Relaxed point defects in CuSi (Immm)

Each is one defect in a periodic cell, named by the atoms that it adds and removes. Nearby atoms may have rearranged, and its site needn't be the most stable one. Unless it was free, the lattice is the bulk crystal's, which may come from another functional.

Pb in place of one Cu atom (Cu29PbSi30), relaxed in r2SCAN:
60
Lattice="6.2795 5.4611 6.0421 -6.2795 5.4611 6.0421 -6.2795 -5.4611 6.0421" pbc="T T T"
Pb 0 0 2.034
Cu -3.748 -1.806 3.815
Cu -3.748 1.806 3.815
Cu -1.257 1.858 3.952
Cu 1.257 1.858 3.952
Si -5.017 0 4.836
Si -2.498 0 4.842
Si 0 3.685 4.844
Si -2.518 3.653 4.869
Si 2.518 3.653 4.869
Si 0 0 4.962
Si -4.904 -3.331 7.091
Si -4.904 3.331 7.091
Si -5.027 0 7.228
Si -2.472 0 7.238
Si 0 3.642 7.225
Si 0 0 7.338
Si -2.504 3.624 7.268
Si 2.504 3.624 7.268
Cu -1.233 5.461 8.235
Cu 1.233 5.461 8.235
Cu -6.28 -1.804 8.287
Cu -3.73 -1.737 8.312
Cu -3.73 1.737 8.312
Cu -6.28 1.804 8.287
Cu -1.247 1.839 8.256
Cu 1.247 1.839 8.256
Cu -3.678 5.461 8.253
Cu 3.678 5.461 8.253
Cu 0 3.688 9.826
Cu 0 7.234 9.826
Cu -10.061 0 9.929
Cu -7.544 0 9.874
Cu -5.015 0 9.874
Cu -2.498 0 9.929
Cu 0 0 9.915
Cu -2.532 3.655 9.857
Cu -2.532 7.267 9.857
Cu -7.537 3.603 9.995
Cu -5.022 3.603 9.995
Si -1.246 1.868 10.803
Si 1.246 1.868 10.803
Si -1.246 9.054 10.803
Si 1.246 9.054 10.803
Si -8.798 1.808 10.911
Si -6.28 1.776 10.886
Si -3.761 1.808 10.911
Si -3.781 5.461 10.884
Si -1.263 5.461 10.878
Si -1.376 2.13 13.133
Si -1.376 8.793 13.133
Si -8.784 1.837 13.311
Si -6.28 1.819 13.267
Si -3.775 1.837 13.311
Si -3.808 5.461 13.281
Si -1.253 5.461 13.271
Cu -7.527 3.622 14.298
Cu -5.032 3.622 14.298
Cu -2.55 3.724 14.354
Cu -2.55 7.198 14.354

Pb in place of one Si atom (Cu30PbSi29), relaxed in r2SCAN:
60
Lattice="6.2795 5.4611 6.0421 -6.2795 5.4611 6.0421 -6.2795 -5.4611 6.0421" pbc="T T T"
Cu 0 0 2.094
Cu -1.324 1.91 3.727
Cu 1.324 1.91 3.727
Cu -3.804 -1.844 3.825
Cu -3.804 1.844 3.825
Si -2.662 0 4.788
Si 0 3.624 4.818
Si -2.527 3.652 4.837
Si 2.527 3.652 4.837
Si -5.018 -3.628 4.868
Si -5.018 3.628 4.868
Pb 0 0 5.047
Si -5.019 -3.623 7.246
Si -5.029 0 7.237
Si -2.495 0 7.218
Si -5.019 3.623 7.246
Si 0 3.65 7.223
Si -2.513 3.652 7.232
Si 2.513 3.652 7.232
Si 0 0 7.647
Cu -6.28 -1.803 8.236
Cu -3.755 -1.796 8.212
Cu -6.28 1.803 8.236
Cu -3.755 1.796 8.212
Cu -1.255 5.461 8.226
Cu 1.255 5.461 8.226
Cu -1.272 1.874 8.276
Cu 1.272 1.874 8.276
Cu -3.777 5.461 8.261
Cu 3.777 5.461 8.261
Cu -7.603 3.551 9.77
Cu -4.956 3.551 9.77
Cu -10.055 0 9.902
Cu -7.536 0 9.878
Cu -5.023 0 9.878
Cu -2.504 0 9.902
Cu -2.475 3.617 9.867
Cu 0 3.644 9.898
Cu -2.475 7.305 9.867
Cu 0 7.278 9.898
Cu 0 0 10.038
Si -3.617 5.461 10.83
Si -8.806 1.809 10.879
Si -6.28 1.837 10.86
Si -3.753 1.809 10.879
Si -1.261 1.833 10.91
Si -1.228 5.461 10.89
Si 1.228 5.461 10.89
Si -1.261 9.089 10.91
Si -8.792 1.809 13.275
Si -6.28 1.811 13.265
Si -3.767 1.809 13.275
Si -1.26 1.838 13.288
Si -3.784 5.461 13.26
Si -1.251 5.461 13.279
Si -1.26 9.084 13.288
Cu -7.551 3.588 14.318
Cu -5.008 3.588 14.318
Cu -2.524 3.665 14.254
Cu -2.524 7.257 14.254
